Relaxed structures: ZnGaS2Cl

Hydrostatic pressure was applied to ZnGaS2Cl. The atoms and the lattice relaxed at each pressure.

ZnGaS2Cl (P2/m), at 1.5 GPa, relaxed in PBE (GPAW):
{"group": "P2/m", "cell": {"a": 4.019, "b": 3.5, "c": 7.397, "beta": 100.68}, "sites": [["Cl", "1a", 0, 0, 0], ["Ga", "1g", 0.5, 0, 0.5], ["S", "2n", 0.3417, 0.5, 0.6832], ["Zn", "1e", 0.5, 0.5, 0]]}

ZnGaS2Cl (P2/m), at 3 GPa, relaxed in PBE (GPAW):
{"group": "P2/m", "cell": {"a": 3.931, "b": 3.48, "c": 7.372, "beta": 100.84}, "sites": [["Cl", "1a", 0, 0, 0], ["Ga", "1g", 0.5, 0, 0.5], ["S", "2n", 0.3349, 0.5, 0.6828], ["Zn", "1e", 0.5, 0.5, 0]]}

ZnGaS2Cl (P2/m), at 4.5 GPa, relaxed in PBE (GPAW):
{"group": "P2/m", "cell": {"a": 3.858, "b": 3.462, "c": 7.348, "beta": 100.98}, "sites": [["Cl", "1a", 0, 0, 0], ["Ga", "1g", 0.5, 0, 0.5], ["S", "2n", 0.3287, 0.5, 0.6826], ["Zn", "1e", 0.5, 0.5, 0]]}
